Relaxed point defects in Ti3N4In2 (P-3m1)

Each is one defect in a periodic cell, named by the atoms that it adds and removes. Nearby atoms may have rearranged, and its site needn't be the most stable one. Unless it was free, the lattice is the bulk crystal's, which may come from another functional.

One In vacancy (In23N48Ti36), relaxed in LDA:
107
Lattice="-8.9658 -5.1764 0 8.9658 -5.1764 0 0 0 14.2677" pbc="T T T"
Ti -1.501 -7.767 0.006
Ti 1.501 -7.767 0.006
Ti -5.976 -5.17 0.006
Ti -2.989 -5.176 0.005
Ti 0 -5.187 0.001
Ti 2.989 -5.176 0.005
Ti 5.976 -5.17 0.006
Ti -4.474 -2.583 0.001
Ti -1.489 -2.593 0.006
Ti 1.489 -2.593 0.006
Ti 4.474 -2.583 0.001
Ti 0 0 0.007
N 0 -8.628 1.196
N -4.482 -6.04 1.195
N -1.494 -6.038 1.195
N 1.494 -6.038 1.195
N 4.482 -6.04 1.195
N -5.98 -3.453 1.193
N -2.99 -3.451 1.195
N 2.99 -3.451 1.195
N 5.98 -3.453 1.193
N 0 -3.448 1.193
N -1.494 -0.863 1.196
N 1.494 -0.863 1.196
Ti -2.983 -6.903 2.484
Ti 0 -6.896 2.473
Ti 2.983 -6.903 2.484
Ti -7.497 -4.329 2.52
Ti -4.487 -4.318 2.484
Ti -1.496 -4.308 2.484
Ti 1.496 -4.308 2.484
Ti 4.487 -4.318 2.484
Ti 7.497 -4.329 2.52
Ti -2.994 -1.729 2.473
Ti 0 -1.696 2.52
Ti 2.994 -1.729 2.473
N -1.492 -7.758 3.436
N 1.492 -7.758 3.436
N -5.973 -5.182 3.436
N -2.989 -5.176 3.433
N 0 -5.173 3.438
N 2.989 -5.176 3.433
N 5.973 -5.182 3.436
N -4.486 -2.59 3.438
N -1.501 -2.589 3.436
N 1.501 -2.589 3.436
N 4.486 -2.59 3.438
N 0 0 3.404
In -1.435 -7.866 5.607
In 1.435 -7.866 5.607
In -6.094 -5.178 5.607
In -2.989 -5.176 5.614
In 0 -5.173 5.612
In 2.989 -5.176 5.614
In 6.094 -5.178 5.607
In -4.486 -2.59 5.612
In 4.486 -2.59 5.612
In -1.437 -2.486 5.607
In 1.437 -2.486 5.607
In -1.497 -7.76 8.667
In 1.497 -7.76 8.667
In -5.971 -5.176 8.667
In -2.989 -5.176 8.655
In 0 -5.174 8.655
In 2.989 -5.176 8.655
In 5.971 -5.176 8.667
In -4.485 -2.589 8.655
In -1.497 -2.593 8.667
In 1.497 -2.593 8.667
In 4.485 -2.589 8.655
In 0 0 8.668
N -1.495 -7.766 10.84
N 1.495 -7.766 10.84
N -5.978 -5.175 10.84
N -2.989 -5.176 10.836
N 0 -5.179 10.832
N 2.989 -5.176 10.836
N 5.978 -5.175 10.84
N -4.481 -2.587 10.832
N -1.492 -2.588 10.84
N 1.492 -2.588 10.84
N 4.481 -2.587 10.832
N 0 0 10.851
Ti 0 -8.628 11.807
Ti -4.482 -6.04 11.798
Ti -1.494 -6.038 11.798
Ti 1.494 -6.038 11.798
Ti 4.482 -6.04 11.798
Ti -5.978 -3.451 11.804
Ti -2.99 -3.452 11.798
Ti 0 -3.45 11.804
Ti 2.99 -3.452 11.798
Ti 5.978 -3.451 11.804
Ti -1.494 -0.862 11.807
Ti 1.494 -0.862 11.807
N -2.989 -6.902 13.081
N 0 -6.902 13.082
N 2.989 -6.902 13.081
N -7.47 -4.313 13.084
N -4.483 -4.313 13.081
N -1.493 -4.314 13.081
N 1.493 -4.314 13.081
N 4.483 -4.313 13.081
N 7.47 -4.313 13.084
N -2.988 -1.725 13.082
N 0 -1.727 13.084
N 2.988 -1.725 13.082
